Relaxed structures from a DFT study of the reaction F* + SiMe3* → SiMe3F (ligand's removal by a reducing agent's fragment; following SiMe3F → SiMe3* + F*; the grafted Si is bonded to three Mo of the surface) on bare Mo(110)

They can include metastable forms and reference structures, such as a clean host or a free molecule. Learned potentials proposed many of the starting structures, and made any amorphous part.

A slab (C3FH9Mo64Si), relaxed in r2SCAN+rVV10 with the first 32 atoms held:
78
Lattice="10.8912 0 0 -3.6304 10.2683 0 0 0 22.5" pbc="T T F"
Mo 0.908 1.284 6
Mo 3.63 1.284 6
Mo 6.353 1.284 6
Mo 9.076 1.284 6
Mo 0 3.851 6
Mo 2.723 3.851 6
Mo 5.446 3.851 6
Mo 8.168 3.851 6
Mo -0.908 6.418 6
Mo 1.815 6.418 6
Mo 4.538 6.418 6
Mo 7.261 6.418 6
Mo -1.815 8.985 6
Mo 0.908 8.985 6
Mo 3.63 8.985 6
Mo 6.353 8.985 6
Mo 0 0 8.223
Mo 2.723 0 8.223
Mo 5.446 0 8.223
Mo 8.168 0 8.223
Mo -0.908 2.567 8.223
Mo 1.815 2.567 8.223
Mo 4.538 2.567 8.223
Mo 7.261 2.567 8.223
Mo -1.815 5.134 8.223
Mo 0.908 5.134 8.223
Mo 3.63 5.134 8.223
Mo 6.353 5.134 8.223
Mo -2.723 7.701 8.223
Mo 0 7.701 8.223
Mo 2.723 7.701 8.223
Mo 5.446 7.701 8.223
Mo 0.904 1.283 10.443
Mo 6.356 1.279 10.436
Mo -0.907 6.419 10.444
Mo 1.816 6.421 10.443
Mo 4.537 6.421 10.444
Mo 3.629 8.983 10.448
Mo 6.354 8.985 10.448
Mo 3.628 1.294 10.468
Mo 9.072 1.288 10.455
Mo -0.008 3.849 10.453
Mo 5.448 3.843 10.481
Mo 2.722 3.851 10.463
Mo 8.155 3.857 10.467
Mo 7.268 6.413 10.467
Mo -1.819 8.987 10.46
Mo 0.906 8.99 10.459
Mo 0.008 0.002 12.597
Mo 5.421 0.009 12.578
Mo 4.584 2.511 12.602
Mo -0.843 2.552 12.554
Mo 1.783 2.583 12.626
Mo 0.862 5.18 12.56
Mo 3.568 5.16 12.597
Mo 6.326 5.177 12.646
Mo 0.001 7.709 12.582
Mo 2.729 7.674 12.582
Mo 5.438 7.726 12.571
Mo 8.152 7.742 12.578
Mo -0.916 10.253 12.586
Mo 4.545 10.252 12.558
Mo 7.231 2.532 12.68
Mo -1.791 5.149 12.68
F 3.387 3.44 14.1
H 7.311 1.6 14.646
H 5.455 5.715 14.616
Si 7.615 4.23 14.704
H -0.952 5.47 14.702
C 7.49 2.449 15.36
C -1.693 5.013 15.408
C 6.112 5.194 15.365
H 8.418 2.176 15.864
H 5.43 4.52 15.887
H -1.117 4.262 15.952
H 6.432 6.004 16.023
H 6.648 2.375 16.053
H -1.96 5.839 16.071

A slab (C3FH9Mo64Si), relaxed in r2SCAN+rVV10 with the first 32 atoms held:
78
Lattice="10.8912 0 0 -3.6304 10.2683 0 0 0 22.5" pbc="T T F"
Mo 0.908 1.284 6
Mo 3.63 1.284 6
Mo 6.353 1.284 6
Mo 9.076 1.284 6
Mo 0 3.851 6
Mo 2.723 3.851 6
Mo 5.446 3.851 6
Mo 8.168 3.851 6
Mo -0.908 6.418 6
Mo 1.815 6.418 6
Mo 4.538 6.418 6
Mo 7.261 6.418 6
Mo -1.815 8.985 6
Mo 0.908 8.985 6
Mo 3.63 8.985 6
Mo 6.353 8.985 6
Mo 0 0 8.223
Mo 2.723 0 8.223
Mo 5.446 0 8.223
Mo 8.168 0 8.223
Mo -0.908 2.567 8.223
Mo 1.815 2.567 8.223
Mo 4.538 2.567 8.223
Mo 7.261 2.567 8.223
Mo -1.815 5.134 8.223
Mo 0.908 5.134 8.223
Mo 3.63 5.134 8.223
Mo 6.353 5.134 8.223
Mo -2.723 7.701 8.223
Mo 0 7.701 8.223
Mo 2.723 7.701 8.223
Mo 5.446 7.701 8.223
Mo 0.901 1.285 10.441
Mo 6.356 1.282 10.438
Mo -0.911 6.419 10.447
Mo 4.532 6.426 10.442
Mo 6.356 8.984 10.445
Mo 3.625 1.292 10.465
Mo 9.068 1.289 10.46
Mo 2.723 3.85 10.462
Mo 5.439 3.839 10.467
Mo -0.011 3.852 10.457
Mo 8.16 3.853 10.457
Mo 1.818 6.419 10.452
Mo 7.267 6.42 10.455
Mo -1.816 8.992 10.457
Mo 0.908 8.988 10.457
Mo 3.633 8.982 10.457
Mo -0.849 2.555 12.55
Mo 5.422 0.008 12.578
Mo 4.587 2.516 12.597
Mo 1.787 2.587 12.626
Mo 0.86 5.184 12.554
Mo 3.599 5.165 12.618
Mo 6.351 5.157 12.578
Mo 0.003 7.713 12.584
Mo 2.732 7.672 12.587
Mo 5.448 7.696 12.589
Mo 8.141 7.731 12.577
Mo -3.623 10.266 12.595
Mo -0.918 10.256 12.579
Mo 4.542 10.252 12.553
Mo 7.223 2.566 12.709
Mo -1.82 5.149 12.707
F 3.373 3.432 14.095
H 7.475 1.604 14.579
H -0.897 5.329 14.626
Si 7.493 4.312 14.796
C 7.47 2.463 15.308
C -1.7 5.009 15.346
H 5.252 4.72 15.844
H 6.575 2.284 15.906
H 8.363 2.267 15.907
H -1.877 5.907 15.941
H 6.236 6.191 15.885
H -1.196 4.253 15.953
C 6.262 5.106 15.997
H 6.57 4.869 17.022

A slab (C3FH9Mo64Si), relaxed in r2SCAN+rVV10 with the first 32 atoms held:
78
Lattice="10.8912 0 0 -3.6304 10.2683 0 0 0 22.5" pbc="T T F"
Mo 0.908 1.284 6
Mo 3.63 1.284 6
Mo 6.353 1.284 6
Mo 9.076 1.284 6
Mo 0 3.851 6
Mo 2.723 3.851 6
Mo 5.446 3.851 6
Mo 8.168 3.851 6
Mo -0.908 6.418 6
Mo 1.815 6.418 6
Mo 4.538 6.418 6
Mo 7.261 6.418 6
Mo -1.815 8.985 6
Mo 0.908 8.985 6
Mo 3.63 8.985 6
Mo 6.353 8.985 6
Mo 0 0 8.223
Mo 2.723 0 8.223
Mo 5.446 0 8.223
Mo 8.168 0 8.223
Mo -0.908 2.567 8.223
Mo 1.815 2.567 8.223
Mo 4.538 2.567 8.223
Mo 7.261 2.567 8.223
Mo -1.815 5.134 8.223
Mo 0.908 5.134 8.223
Mo 3.63 5.134 8.223
Mo 6.353 5.134 8.223
Mo -2.723 7.701 8.223
Mo 0 7.701 8.223
Mo 2.723 7.701 8.223
Mo 5.446 7.701 8.223
Mo 6.354 1.279 10.44
Mo 9.079 1.272 10.444
Mo 0.01 3.856 10.45
Mo 8.17 3.853 10.441
Mo -0.907 6.418 10.442
Mo 1.809 6.424 10.44
Mo 0.91 8.981 10.443
Mo 0.902 1.287 10.456
Mo 3.629 1.283 10.458
Mo 5.449 3.85 10.472
Mo 2.73 3.85 10.47
Mo 4.539 6.413 10.473
Mo 7.273 6.415 10.452
Mo -1.823 8.993 10.464
Mo 3.624 8.982 10.451
Mo 6.352 8.982 10.458
Mo 5.443 0.025 12.59
Mo 8.147 0.01 12.58
Mo 4.605 2.534 12.595
Mo 7.338 2.519 12.575
Mo -0.909 2.574 12.596
Mo 0.907 5.145 12.573
Mo 6.389 5.112 12.623
Mo 9.047 5.128 12.584
Mo 3.563 5.19 12.601
Mo 0.012 7.691 12.579
Mo 2.735 7.692 12.591
Mo 5.444 7.711 12.569
Mo 8.173 7.677 12.566
Mo -0.877 10.25 12.552
Mo 1.812 2.565 12.68
Mo 7.259 10.25 12.7
F 4.791 4.268 14.083
H 2.797 2.695 14.562
H 7.433 9.318 14.595
Si 0.266 1.759 14.799
C 1.994 2.431 15.3
C -3.398 10.18 15.318
H 2.485 1.677 15.921
H 8.979 2.215 15.947
H 1.851 3.348 15.874
H -0.903 3.668 15.927
H -2.491 9.957 15.884
H 6.616 10.03 15.952
C -0.891 2.584 16.051
H -0.539 2.352 17.063

A slab (C3FH9Mo64Si), relaxed in r2SCAN+rVV10 with the first 32 atoms held:
78
Lattice="10.8912 0 0 -3.6304 10.2683 0 0 0 25" pbc="T T F"
Mo 0.908 1.284 6
Mo 3.63 1.284 6
Mo 6.353 1.284 6
Mo 9.076 1.284 6
Mo 0 3.851 6
Mo 2.723 3.851 6
Mo 5.446 3.851 6
Mo 8.168 3.851 6
Mo -0.908 6.418 6
Mo 1.815 6.418 6
Mo 4.538 6.418 6
Mo 7.261 6.418 6
Mo -1.815 8.985 6
Mo 0.908 8.985 6
Mo 3.63 8.985 6
Mo 6.353 8.985 6
Mo 0 0 8.223
Mo 2.723 0 8.223
Mo 5.446 0 8.223
Mo 8.168 0 8.223
Mo -0.908 2.567 8.223
Mo 1.815 2.567 8.223
Mo 4.538 2.567 8.223
Mo 7.261 2.567 8.223
Mo -1.815 5.134 8.223
Mo 0.908 5.134 8.223
Mo 3.63 5.134 8.223
Mo 6.353 5.134 8.223
Mo -2.723 7.701 8.223
Mo 0 7.701 8.223
Mo 2.723 7.701 8.223
Mo 5.446 7.701 8.223
Mo 6.354 1.28 10.44
Mo 9.079 1.272 10.445
Mo 8.17 3.854 10.441
Mo -0.907 6.418 10.443
Mo 1.809 6.425 10.44
Mo 0.91 8.982 10.442
Mo 0.901 1.287 10.456
Mo 3.628 1.282 10.458
Mo 0.011 3.856 10.45
Mo 2.73 3.85 10.47
Mo 5.448 3.85 10.472
Mo 4.539 6.412 10.473
Mo 7.272 6.414 10.453
Mo -1.823 8.993 10.465
Mo 3.625 8.982 10.452
Mo 6.352 8.981 10.458
Mo 5.444 0.025 12.59
Mo 8.149 0.009 12.579
Mo 4.605 2.535 12.596
Mo 7.336 2.522 12.575
Mo -0.91 2.575 12.594
Mo 0.907 5.144 12.574
Mo 6.391 5.113 12.624
Mo 9.048 5.128 12.585
Mo 3.563 5.19 12.602
Mo 0.011 7.691 12.579
Mo 2.734 7.692 12.59
Mo 5.446 7.711 12.57
Mo 8.174 7.678 12.568
Mo -0.878 10.251 12.552
Mo 1.812 2.564 12.681
Mo 7.259 10.25 12.703
F 4.791 4.27 14.084
H 2.799 2.677 14.564
H 7.442 9.324 14.602
Si 0.258 1.766 14.799
C 1.985 2.441 15.3
C -3.41 10.188 15.322
H 2.463 1.696 15.942
H 8.971 2.225 15.945
H 1.845 3.372 15.853
H -0.91 3.677 15.923
H -2.512 9.974 15.905
H 6.594 10.036 15.941
C -0.898 2.593 16.05
H -0.546 2.363 17.062
